Relaxed structures: amorphous Ni78B22

A learned potential made each cell by melting and quenching, and DFT then relaxed it at 0 K.

A cell of the glass, with its volume free (22 B and 78 Ni atoms), relaxed in r2SCAN:
100
Lattice="9.8364 0 0 0 9.8364 0 0 0 9.8364" pbc="T T T"
B 1.727 4.454 0.007
B 8.553 3.628 0.083
Ni 5.688 1.474 0.392
Ni 8.629 7.357 0.505
Ni 2.425 8.489 0.492
Ni 7.402 9.53 0.514
Ni 3.584 4.957 0.652
Ni 0.085 9.323 0.835
B 0.812 7.381 0.888
Ni 8.781 1.658 1.013
Ni 3.385 1.037 1.095
B 0.988 1.324 1.15
Ni 2.072 3.056 1.328
Ni 7.073 3.27 1.363
Ni 5.805 5.371 1.51
Ni 4.611 7.429 1.521
Ni 9.719 3.78 1.714
Ni 4.689 3.095 1.844
B 6.962 1.211 1.856
Ni 1.523 5.68 1.853
B 3.661 9.115 1.906
Ni 8.188 5.484 2.042
Ni 5.624 9.566 2.161
Ni 7.055 7.638 2.295
B 3.161 4.133 2.549
Ni 1.657 0.008 2.577
Ni 9.684 7.424 2.676
Ni 8.391 9.805 2.735
Ni 2.607 7.738 2.936
Ni 0.285 1.856 3.075
Ni 3.993 5.801 3.166
Ni 2.925 2.084 3.262
B 0.02 5.462 3.282
B 6.057 6.25 3.276
Ni 7.485 2.127 3.474
Ni 6.434 4.226 3.458
Ni 3.801 9.784 3.748
Ni 1.569 4.082 3.769
Ni 8.933 3.844 3.94
Ni 5.208 7.863 4.146
Ni 4.233 3.695 4.21
Ni 6.16 0.46 4.316
Ni 7.878 6.063 4.314
Ni 1.352 6.486 4.444
Ni 7.824 8.438 4.495
Ni 0.368 8.844 4.543
B 5.937 2.662 4.726
B 3.422 6.961 4.707
Ni 1.709 1.007 4.814
B 0.434 2.672 4.945
Ni 8.908 0.955 5.025
Ni 4.293 1.641 5.247
Ni 5.521 5.672 5.176
Ni 2.647 8.621 5.475
Ni 3.078 5.179 5.592
Ni 7.321 3.986 5.694
Ni 0.293 4.677 5.772
B 6.962 9.551 5.932
Ni 2.188 3.028 5.975
Ni 9.381 6.889 5.971
Ni 6.899 1.704 6.293
B 7.593 5.876 6.287
Ni 4.897 9.436 6.264
B 0.903 8.31 6.404
Ni 4.901 3.566 6.492
Ni 6.571 7.618 6.454
Ni 4.225 7.062 6.599
Ni 9.508 2.462 6.817
Ni 8.667 8.997 6.752
Ni 0.853 0.338 6.854
Ni 1.855 6.669 6.91
Ni 3.025 1.144 7.088
B 6.578 3.425 7.522
Ni 6.081 5.446 7.572
B 1.441 2.218 7.715
Ni 8.53 4.409 7.72
B 0.185 5.976 7.739
Ni 1.379 4.391 7.838
Ni 5.162 1.64 7.913
B 5.141 8.292 7.908
Ni 2.93 8.785 7.891
Ni 3.649 5.021 7.959
Ni 8.23 6.786 8.033
Ni 6.678 9.608 8.021
Ni 0.484 8.159 8.475
Ni 9.087 0.612 8.63
Ni 7.499 2.328 8.807
B 8.308 8.64 8.798
Ni 3.029 2.839 8.918
B 3.66 0.874 8.957
Ni 4.061 7.051 9.038
Ni 1.654 0.714 9.167
Ni 5.384 3.674 9.189
Ni 1.893 6.376 9.304
Ni 0.447 2.818 9.358
Ni 6.37 7.435 9.441
B 5.277 5.626 9.452
Ni 7.305 5.142 9.626
Ni 9.681 5.327 9.692
Ni 4.753 9.253 9.663

A cell of the glass, with its volume free (22 B and 78 Ni atoms), relaxed in r2SCAN:
100
Lattice="9.8402 0 0 0 9.8402 0 0 0 9.8402" pbc="T T T"
Ni 6.477 9.057 0.003
Ni 7.474 1.891 0.137
Ni 0.215 5.441 0.301
Ni 8.23 7.158 0.382
Ni 0.422 8.459 0.475
Ni 1.586 2.127 0.628
Ni 2.826 5.692 0.736
Ni 3.738 3.226 0.811
B 5.974 3.084 0.92
Ni 5.214 4.976 0.943
Ni 2.636 8.036 0.863
Ni 4.882 7.307 1.042
B 8.265 9.059 1.026
Ni 7.53 4.56 1.075
Ni 9.488 0.743 1.17
Ni 9.372 3.127 1.229
B 6.644 6.336 1.303
B 3.349 1.265 1.357
Ni 4.484 9.462 1.861
Ni 1.597 4.169 2.039
Ni 7.084 0.559 2.099
B 7.443 2.543 2.07
Ni 1.797 0.029 2.24
Ni 6.861 8.095 2.241
Ni 5.078 1.837 2.288
B 9.672 4.982 2.277
Ni 0.94 6.731 2.319
B 0.839 1.905 2.491
Ni 8.24 6.249 2.771
Ni 9.256 8.601 2.755
Ni 6.052 3.835 2.907
Ni 3.769 4.722 2.896
Ni 2.757 2.233 2.982
Ni 3.342 7.487 2.974
Ni 5.764 6.154 3.181
Ni 8.378 3.82 3.272
Ni 9.061 1.293 3.436
B 5.558 0.436 3.676
Ni 0.717 3.141 4.036
Ni 5.26 8.357 3.961
Ni 3.492 0.073 4.148
Ni 6.895 1.917 4.139
Ni 2.236 5.905 4.24
B 7.115 7.331 4.18
Ni 1.449 8.314 4.298
Ni 0.027 5.388 4.385
Ni 7.439 9.384 4.396
B 4.153 6.382 4.453
B 9.526 9.406 4.547
Ni 1.296 0.871 4.593
Ni 4.598 2.255 4.574
Ni 2.771 3.71 4.92
Ni 5.078 4.564 4.922
Ni 7.413 5.265 4.988
Ni 8.894 7.446 5.016
Ni 8.65 3.243 5.458
Ni 5.719 6.856 5.651
Ni 5.396 0.228 5.796
Ni 3.577 8.044 5.841
Ni 9.119 1.06 5.883
B 1.479 4.88 5.885
B 7.225 0.942 6.065
B 2.242 9.452 6.102
Ni 2.986 1.45 6.182
Ni 1.299 6.847 6.238
Ni 6.369 2.705 6.335
Ni 1.081 2.935 6.44
Ni 3.463 5.687 6.364
Ni 0.342 8.967 6.427
Ni 7.794 8.944 6.72
Ni 4.159 3.401 6.769
Ni 9.586 5.049 6.839
B 7.752 4.2 6.861
Ni 5.957 4.896 7.127
Ni 7.695 6.529 7.072
B 4.909 6.473 7.496
B 4.717 1.693 7.578
Ni 8.398 2.328 7.733
Ni 5.688 8.249 7.683
Ni 3.849 9.721 7.721
Ni 6.456 0.806 7.94
Ni 0.948 0.982 7.971
Ni 1.796 8.459 8.12
Ni 1.755 5.492 8.201
Ni 9.617 7.213 8.226
Ni 2.931 2.422 8.471
B 7.563 7.942 8.469
Ni 0.494 3.451 8.712
Ni 8.135 4.686 8.703
Ni 4.029 4.839 8.663
Ni 3.657 7.234 8.696
Ni 5.763 3.146 8.765
Ni 8.709 9.691 8.851
Ni 6.257 6.327 9.076
B 9.502 1.784 9.34
B 1.468 6.947 9.517
B 4.395 8.891 9.607
Ni 2.611 0.207 9.693
B 2.155 4.018 9.651
Ni 4.874 1.135 9.753

A cell of the glass, with its volume free (22 B and 78 Ni atoms), relaxed in r2SCAN:
100
Lattice="9.8359 0 0 0 9.8359 0 0 0 9.8359" pbc="T T T"
Ni 3.799 1.514 0.008
Ni 6.24 1.863 0.02
Ni 0.369 6.131 0.007
B 2.517 5.942 0.246
Ni 5.258 9.425 0.241
Ni 7.68 9.515 0.228
B 4.783 3.187 0.603
Ni 9.714 1 0.707
Ni 3.982 7.4 0.736
Ni 8.079 3.559 0.797
B 5.638 6.268 1.049
Ni 1.577 7.945 1.095
Ni 7.929 5.998 1.152
Ni 4.208 4.983 1.343
Ni 1.525 4.437 1.416
B 9.468 4.713 1.434
Ni 3.11 9.681 1.535
Ni 1.86 1.921 1.555
Ni 9.103 8.124 1.597
Ni 7.777 1.554 1.901
Ni 6.349 8.01 1.896
Ni 5.274 0.947 2.163
Ni 6.105 3.315 2.194
Ni 3.694 2.805 2.427
Ni 2.593 6.25 2.423
Ni 9.753 2.853 2.548
B 4.548 8.918 2.527
Ni 0.845 9.823 2.544
Ni 0.237 6.258 2.637
Ni 6.255 5.609 2.736
Ni 7.995 9.437 3.117
Ni 8.372 4.729 3.279
Ni 4.545 7.121 3.297
B 6.688 1.12 3.463
Ni 2.51 8.347 3.509
Ni 7.869 7.081 3.555
Ni 1.878 4.418 3.699
Ni 4.368 4.665 3.798
Ni 1.792 1.991 4.002
Ni 3.653 0.476 4.13
B 1.548 6.743 4.108
Ni 5.814 9.085 4.063
Ni 7.67 2.724 4.158
Ni 0.024 8.235 4.209
Ni 9.463 1.008 4.332
Ni 5.314 2.362 4.329
B 6.298 4.229 4.276
B 1.491 9.794 4.429
B 3.379 3.087 4.465
Ni 0.013 3.471 4.835
B 7.833 8.582 4.947
Ni 5.93 6.245 4.975
Ni 0.223 5.811 5.109
Ni 7.189 0.671 5.307
Ni 3.003 6.044 5.266
Ni 4.142 8.147 5.574
B 4.936 0.289 5.748
Ni 7.469 4.514 5.929
Ni 8.119 6.899 5.924
Ni 1.704 8.107 5.906
Ni 2.162 3.792 5.966
Ni 1.282 0.897 6.147
Ni 3.819 1.945 6.126
Ni 4.752 4.361 6.184
Ni 8.671 2.186 6.308
Ni 6.309 8.659 6.419
Ni 9.17 9.331 6.373
Ni 6.269 2.468 6.551
B 0.661 2.723 6.76
Ni 9.669 4.478 7.033
B 3.234 6.959 7.003
Ni 6.152 6.276 7.267
Ni 3.043 9.636 7.251
Ni 0.176 7.004 7.375
B 1.041 9.19 7.542
B 3.295 4.038 7.569
B 6.275 4.361 7.629
Ni 5.144 0.675 7.789
Ni 7.534 0.765 7.882
Ni 2.284 2.282 7.864
Ni 1.874 5.372 7.912
Ni 7.961 8.066 7.946
Ni 4.615 8.043 8.058
Ni 9.834 1.358 8.199
Ni 4.84 3.126 8.314
Ni 7.804 3.233 8.261
Ni 8.133 5.636 8.454
B 6.369 9.078 8.473
Ni 4.139 5.699 8.569
Ni 2.246 7.649 8.606
Ni 0.006 8.687 9.173
Ni 1.825 0.242 9.313
Ni 0.216 3.679 9.294
Ni 6.398 7.225 9.446
B 3.498 9.126 9.356
B 8.199 1.724 9.568
B 1.416 2.174 9.596
Ni 2.899 3.762 9.6
Ni 6.158 4.649 9.716
B 8.472 7.333 9.68

A cell of the glass, with its volume free (22 B and 78 Ni atoms), relaxed in r2SCAN:
100
Lattice="9.8399 0 0 0 9.8399 0 0 0 9.8399" pbc="T T T"
Ni 4.04 8.023 0.12
Ni 8.639 5.309 0.2
Ni 7.854 9.374 0.163
Ni 0.443 9.436 0.485
Ni 3.019 3.24 0.668
B 5.104 4.225 0.741
Ni 3.106 5.709 0.717
B 6.371 0.922 0.786
Ni 4.18 1.015 0.802
B 0.448 1.563 0.759
Ni 8.249 2.187 0.868
Ni 5.307 6.23 1.263
Ni 9.559 7.344 1.302
Ni 1.988 7.727 1.318
Ni 6.965 4.301 1.531
Ni 5.7 8.92 1.516
B 9.142 3.947 1.551
Ni 0.955 5.248 1.599
Ni 7.299 7.212 1.716
Ni 2.102 0.531 1.979
B 3.814 7.453 1.988
Ni 0.978 2.887 2.128
Ni 5.756 2.304 2.23
B 2.492 4.244 2.419
Ni 7.345 0.505 2.482
Ni 9.649 0.823 2.516
B 0.806 8.83 2.489
Ni 4.534 4.357 2.584
Ni 8.694 5.551 2.726
Ni 3.262 2.325 2.9
Ni 4.415 0.313 3.073
Ni 8.746 8.529 3.121
Ni 2.872 6.095 3.214
Ni 8.664 3.07 3.295
B 6.763 8.489 3.33
Ni 4.983 7.664 3.498
Ni 2.709 8.504 3.456
Ni 0.755 7.113 3.707
B 6.98 2.027 3.791
Ni 6.634 4.092 3.922
Ni 0.688 4.628 3.953
B 2.62 0.762 4.054
Ni 7.132 6.58 4.203
Ni 1.136 2.15 4.393
Ni 2.935 4.032 4.414
Ni 4.999 2.37 4.527
B 8.444 4.826 4.515
Ni 0.838 9.567 4.477
Ni 6.28 0.26 4.559
Ni 8.656 1.109 4.698
Ni 4.927 5.587 4.678
Ni 8.035 8.54 5.255
Ni 3.789 9.51 5.269
Ni 3.469 7.18 5.52
B 5.509 3.986 5.611
Ni 9.237 6.378 5.609
Ni 5.729 8.03 5.716
Ni 3.11 2.047 5.802
Ni 7.047 2.426 5.811
Ni 9.315 3.523 5.772
Ni 1.711 5.716 5.759
B 1.616 3.6 5.959
Ni 7.262 4.91 6.167
B 7.354 0.396 6.268
B 7.291 6.942 6.298
Ni 1.393 8.129 6.386
Ni 3.732 4.444 6.476
Ni 5.314 0.668 6.717
Ni 9.341 9.825 6.653
Ni 0.882 1.865 6.839
B 8.708 1.918 6.854
Ni 5.392 6.118 7.15
Ni 2.675 0.263 7.194
B 0.546 6.641 7.33
Ni 5.7 3.333 7.418
Ni 7.261 8.665 7.537
Ni 0.478 4.683 7.572
Ni 4.265 8.293 7.563
Ni 2.339 3.249 7.95
Ni 2.823 6.272 7.909
Ni 8.315 6.258 7.892
B 0.903 0.008 8.053
Ni 7.225 1.31 8.096
Ni 8.164 3.555 8.13
Ni 4.135 1.853 8.385
Ni 9.528 8.246 8.366
Ni 9.416 1.291 8.783
Ni 4.185 4.446 8.826
Ni 2.061 8.433 8.795
B 3.617 9.787 8.942
B 4.629 6.392 8.99
Ni 6.439 5.045 9.131
Ni 5.603 9.767 9.06
B 2.01 4.69 9.216
Ni 1.987 1.213 9.341
Ni 0.879 6.331 9.307
Ni 6.316 7.455 9.251
Ni 5.968 2.67 9.698
Ni 0.43 3.44 9.675
B 8.257 7.331 9.66

A cell of the glass, with its volume free (22 B and 78 Ni atoms), relaxed in r2SCAN:
100
Lattice="9.8629 0 0 0 9.8629 0 0 0 9.8629" pbc="T T T"
Ni 4.102 9.04 0.018
Ni 0.109 0.658 0.107
B 4.785 5.672 0.146
Ni 6.846 5.733 0.13
Ni 4.365 1.704 0.226
B 8.611 2.261 0.157
Ni 9.734 3.957 0.227
Ni 3.187 6.878 0.234
Ni 1.12 8.19 0.221
Ni 1.203 5.781 0.592
Ni 2.349 0.592 0.811
Ni 6.233 9.794 0.836
B 1.733 3.832 0.89
Ni 8.546 8.47 0.853
Ni 5.379 3.967 1.012
Ni 5.353 7.356 1.089
Ni 7.774 3.669 1.443
Ni 8.825 5.9 1.423
B 7.305 7.142 1.475
Ni 8.128 1.1 1.737
Ni 0.592 2.322 1.734
Ni 3.119 2.869 1.929
Ni 5.784 2.113 2.226
Ni 4.052 5.437 2.19
B 2.568 6.659 2.197
Ni 0.21 9.424 2.183
Ni 2.487 8.603 2.252
Ni 4.364 0.148 2.437
Ni 0.692 7.067 2.543
Ni 1.711 4.849 2.681
Ni 6.634 5.596 2.683
Ni 6.449 8.387 2.822
B 6.356 0.462 2.96
B 6.876 3.57 3.147
Ni 1.877 0.878 3.205
B 9.687 1.135 3.175
Ni 8.461 7.509 3.349
Ni 4.259 7.602 3.365
Ni 8.646 2.728 3.643
B 3.162 3.929 3.65
Ni 9.272 5.126 3.655
Ni 5.131 3.92 3.93
Ni 8.051 0.096 3.979
Ni 3.87 1.881 4.133
Ni 1.355 2.97 4.077
Ni 0.614 8.828 4.404
B 0.168 6.757 4.55
Ni 2.142 7.142 4.461
Ni 6.434 1.955 4.555
Ni 3.729 5.628 4.623
Ni 5.515 9.417 4.664
Ni 5.985 6.681 4.77
Ni 3.025 9.52 4.799
Ni 7.32 4.46 4.907
B 7.213 8.301 4.851
Ni 0.056 1.202 5.13
B 9.625 3.695 5.117
B 2.179 1.472 5.284
Ni 1.237 5.088 5.324
Ni 8.264 6.643 5.535
B 5.021 2.802 5.721
Ni 3.222 3.575 5.714
Ni 4.063 7.716 6.024
B 2.068 8.299 6.026
Ni 8.846 8.875 6.038
Ni 8.36 2.588 6.224
Ni 4.56 0.933 6.277
Ni 5.271 4.814 6.298
Ni 7.149 0.529 6.366
Ni 1.138 2.844 6.534
Ni 9.088 4.789 6.727
Ni 0.625 7.037 6.716
Ni 6.348 8.199 6.729
Ni 1.34 0.157 6.777
B 7.145 4.182 6.885
B 9.059 0.732 7.054
Ni 2.905 5.759 7.086
Ni 6.25 2.481 7.256
B 8.363 7.47 7.41
B 2.546 3.851 7.624
Ni 7.051 6.007 7.582
B 4.497 8.76 7.721
Ni 4.028 2.702 7.873
Ni 2.524 8.15 7.968
Ni 3.252 0.578 8.234
Ni 9.545 2.246 8.244
Ni 0.983 4.745 8.228
Ni 4.859 6.841 8.287
Ni 9.593 8.836 8.283
Ni 5.668 0.303 8.355
Ni 5.497 4.383 8.587
Ni 7.874 3.933 8.699
B 1.471 6.622 8.662
Ni 7.93 0.545 8.839
Ni 9.19 6.439 8.916
B 1.546 9.774 8.86
Ni 7.043 8.03 9.02
Ni 1.887 2.477 9.191
Ni 3.219 4.47 9.514
Ni 6.583 2.233 9.708

A cell of the glass, with its volume free (22 B and 78 Ni atoms), relaxed in r2SCAN:
100
Lattice="9.8328 0 0 0 9.8328 0 0 0 9.8328" pbc="T T T"
Ni 8.921 3.322 0.014
Ni 8.628 5.682 0.111
Ni 3.541 9.008 0.063
Ni 2.651 5.437 0.362
Ni 5.101 1.145 0.45
Ni 4.536 6.957 0.456
B 2.228 7.585 0.479
B 4.684 4.91 0.551
Ni 7.963 7.801 0.891
Ni 7.164 2.254 1.178
Ni 0.476 7.12 1.237
Ni 0.761 1.84 1.252
B 7.686 4.293 1.317
Ni 0.638 4.652 1.402
Ni 6.377 5.851 1.383
B 3.533 0.663 1.64
Ni 2.721 3.269 1.629
Ni 5.048 3.135 1.72
Ni 1.958 9.297 1.843
Ni 9.419 9.358 1.76
B 8.697 1.322 1.966
Ni 4.805 8.731 2.023
Ni 6.974 0.144 2.313
Ni 2.754 7.011 2.296
Ni 8.978 3.263 2.505
B 2.276 4.984 2.549
Ni 4.298 5.234 2.512
Ni 8.504 5.781 2.473
B 8.874 7.762 2.824
B 6.317 2.252 3.044
Ni 6.784 7.588 3.004
Ni 4.798 1.065 3.157
Ni 2.465 1.445 3.231
Ni 6.73 4.239 3.186
Ni 0.222 1.052 3.425
Ni 0.785 6.064 3.474
Ni 1.297 3.571 3.649
Ni 3.205 9.064 3.838
Ni 3.724 3.365 3.896
Ni 4.571 7.081 3.949
Ni 0.703 8.49 3.861
B 5.412 8.912 3.907
Ni 7.935 1.914 4.087
B 2.259 7.333 4.171
Ni 8.233 9.204 4.3
B 4.96 4.916 4.51
Ni 9.068 4.505 4.61
Ni 2.801 5.469 4.634
Ni 8.531 6.842 4.586
Ni 5.789 2.951 4.917
Ni 6.253 0.517 4.989
B 9.736 0.306 5.193
B 2.272 2.534 5.193
Ni 6.754 5.29 5.397
Ni 1.85 0.336 5.473
Ni 3.947 1.485 5.525
Ni 0.231 2.242 5.456
Ni 6.402 7.764 5.48
Ni 4.437 8.987 5.799
Ni 0.605 6.253 5.922
Ni 7.855 3.182 6.133
Ni 4.583 6.226 6.107
Ni 2.509 7.703 6.066
Ni 9.722 8.447 6.205
Ni 1.386 4.127 6.261
Ni 3.714 3.875 6.357
B 7.76 8.767 6.363
Ni 8.244 0.871 6.458
B 6.269 1.875 6.578
B 9.262 4.696 6.578
B 2.663 5.726 6.725
Ni 8.134 6.775 6.975
Ni 5.837 3.849 7.237
B 6.224 5.972 7.217
Ni 2.232 2.161 7.305
Ni 6.207 9.792 7.318
Ni 0.481 0.503 7.478
B 1.321 8.488 7.578
Ni 2.961 9.658 7.608
Ni 9.591 2.812 7.708
Ni 4.638 1.762 7.811
Ni 4.821 7.883 7.937
Ni 7.883 4.664 7.971
B 2.562 4.559 8.105
Ni 0.502 5.192 8.259
Ni 8.116 8.865 8.344
Ni 7.111 2.082 8.415
Ni 4.449 5.505 8.36
Ni 2.469 7.047 8.381
B 4.738 9.826 8.606
Ni 0 7.405 8.655
Ni 6.679 6.7 8.958
B 0.774 1.573 9.083
Ni 1.508 3.394 9.337
Ni 3.901 3.42 9.257
Ni 1.098 9.278 9.505
Ni 6.316 4.042 9.634
Ni 8.795 0.867 9.66
Ni 2.733 1.35 9.696
Ni 6.159 8.936 9.77
